Relaxed surfaces of Tl2CeSe3 (P21/m)

Miller indices refer to the conventional cell with roughly a = 8.2 Å, b = 4.3 Å, c = 11.0 Å, beta = 94.0°. A slab's termination, or an adsorbate's site, needn't be the most stable one. Unless it was free, the lattice is the bulk crystal's, which may come from another functional.

A (001) slab (2 Ce, 6 Se and 4 Tl atoms), relaxed in r2SCAN+rVV10:
12
Lattice="4.2626 0 0 0 8.0469 0 0 0 26.3653" pbc="T T F"
Tl 3.197 2.298 8.004
Se 1.066 1.183 9.816
Se 3.197 4.654 9.915
Ce 1.066 3.482 11.359
Tl 3.197 7.545 11.387
Se 3.197 2.402 13.043
Se 1.066 5.645 13.322
Tl 1.066 0.502 14.978
Ce 3.197 4.565 15.007
Se 1.066 3.393 16.45
Se 3.197 6.864 16.55
Tl 1.066 5.749 18.361

A (100) slab (4 Ce, 12 Se and 8 Tl atoms), relaxed in r2SCAN+rVV10:
24
Lattice="4.2626 0 0 0 10.722 0 0 0 32.7323" pbc="T T F"
Tl 3.197 1.751 8.037
Se 1.066 3.427 9.29
Tl 3.197 5.56 10.345
Se 3.197 0.319 10.721
Ce 1.066 2.033 11.681
Se 1.066 7.613 11.947
Se 3.197 3.597 12.766
Ce 3.197 9.172 12.962
Se 1.066 0.197 13.933
Tl 1.066 5.726 14.477
Se 3.197 7.846 15.387
Tl 3.197 2.206 15.85
Tl 1.066 9.522 16.882
Se 1.066 3.882 17.345
Tl 3.197 6.003 18.255
Se 3.197 0.809 18.799
Ce 1.066 2.557 19.77
Se 1.066 8.131 19.966
Se 3.197 4.115 20.785
Ce 3.197 9.696 21.051
Se 1.066 0.687 22.011
Tl 1.066 6.168 22.387
Se 3.197 8.302 23.442
Tl 1.066 9.977 24.695

A (20-1) slab (6 Ce, 18 Se and 12 Tl atoms), relaxed in r2SCAN+rVV10:
36
Lattice="4.2626 0 0 0 22.4281 0 0 0 30.7283" pbc="T T F"
Tl 3.197 1.703 8.006
Se 1.066 2.832 9.781
Se 1.066 18.289 9.974
Se 3.197 21.858 10.025
Ce 3.197 19.306 11.449
Ce 1.066 0.676 11.517
Tl 3.197 4.459 11.494
Tl 1.066 15.713 11.576
Tl 3.197 11.817 11.938
Se 1.066 20.609 13.02
Se 3.197 1.769 13.085
Se 3.197 17.131 13.216
Se 1.066 5.827 13.727
Se 1.066 12.876 13.745
Se 3.197 9.499 13.915
Ce 3.197 6.914 15.241
Tl 1.066 3.098 15.347
Tl 1.066 18.216 15.271
Tl 3.197 14.518 15.382
Ce 1.066 10.702 15.487
Tl 3.197 21.828 15.458
Se 1.066 8.117 16.813
Se 3.197 4.74 16.984
Se 3.197 11.789 17.001
Se 1.066 0.485 17.512
Se 1.066 15.847 17.643
Se 3.197 19.435 17.708
Tl 1.066 5.799 18.79
Tl 3.197 1.903 19.152
Tl 1.066 13.157 19.235
Ce 3.197 16.94 19.212
Ce 1.066 20.738 19.279
Se 1.066 18.186 20.703
Se 3.197 21.755 20.754
Se 3.197 14.784 20.947
Tl 1.066 15.913 22.722

A (10-2) slab (6 Ce, 18 Se and 12 Tl atoms), relaxed in r2SCAN+rVV10:
36
Lattice="4.2626 0 0 0 18.7722 0 0 0 31.6077" pbc="T T F"
Tl 1.066 4.433 8.049
Se 1.066 7.427 8.216
Ce 3.197 7.389 10.014
Se 3.197 4.62 10.177
Tl 3.197 13.353 10.296
Se 3.197 10.309 10.45
Se 1.066 7.48 12.057
Tl 1.066 4.173 12.373
Ce 1.066 10.345 12.394
Se 1.066 13.132 12.399
Tl 1.066 16.645 12.407
Se 1.066 0.966 12.736
Se 3.197 10.198 14.296
Ce 3.197 0.785 14.571
Se 3.197 16.76 14.57
Tl 3.197 6.934 14.679
Tl 3.197 13.386 14.731
Se 3.197 3.664 15.042
Se 1.066 0.824 16.565
Tl 1.066 9.874 16.876
Tl 1.066 16.325 16.929
Ce 1.066 3.702 17.037
Se 1.066 6.499 17.038
Se 1.066 13.061 17.312
Se 3.197 3.522 18.872
Tl 3.197 0.315 19.235
Tl 3.197 6.614 19.2
Se 3.197 10.127 19.209
Ce 3.197 12.914 19.213
Se 3.197 15.779 19.551
Se 1.066 12.95 21.158
Tl 1.066 9.907 21.312
Se 1.066 18.639 21.431
Ce 1.066 15.87 21.593
Se 3.197 15.832 23.392
Tl 3.197 0.054 23.558

A (10-1) slab (4 Ce, 12 Se and 8 Tl atoms), relaxed in r2SCAN+rVV10:
24
Lattice="4.2626 0 0 0 12.9971 0 0 0 27.5704" pbc="T T F"
Tl 3.197 1.607 8.043
Se 1.066 8.379 8.111
Tl 1.066 5.443 8.891
Se 3.197 11.789 9.238
Ce 3.197 8.913 9.819
Se 1.066 2.103 10.09
Se 3.197 6.313 10.881
Ce 1.066 12.496 11.054
Se 1.066 9.676 11.706
Tl 3.197 3.187 12.168
Se 3.197 0.026 12.882
Tl 1.066 6.753 13.173
Tl 3.197 10.108 14.398
Se 1.066 3.837 14.689
Tl 1.066 0.676 15.402
Se 3.197 7.185 15.865
Ce 3.197 4.365 16.516
Se 1.066 10.547 16.69
Se 3.197 1.76 17.48
Ce 1.066 7.947 17.751
Se 1.066 5.071 18.332
Tl 3.197 11.417 18.679
Tl 1.066 2.256 19.527
Se 3.197 8.481 19.459

A (101) slab (4 Ce, 12 Se and 8 Tl atoms), relaxed in r2SCAN+rVV10:
24
Lattice="4.2626 0 0 0 13.8023 0 0 0 31.3615" pbc="T T F"
Tl 3.197 0.045 8.036
Se 1.066 11.696 8.33
Tl 3.197 9.563 8.45
Se 3.197 0.126 11.002
Ce 1.066 12.063 11.134
Se 3.197 10.113 11.402
Tl 3.197 5.548 13.806
Se 1.066 12.031 14.004
Tl 3.197 1.086 14.184
Se 1.066 3.3 14.302
Ce 3.197 10.049 14.357
Se 1.066 8.211 14.483
Se 3.197 5.591 16.878
Ce 1.066 3.753 17.005
Se 3.197 10.502 17.059
Tl 1.066 12.717 17.177
Se 3.197 1.771 17.358
Tl 1.066 8.254 17.555
Se 1.066 3.689 19.96
Ce 3.197 1.739 20.227
Se 1.066 13.676 20.359
Tl 1.066 4.24 22.911
Se 3.197 2.106 23.031
Tl 1.066 13.757 23.325
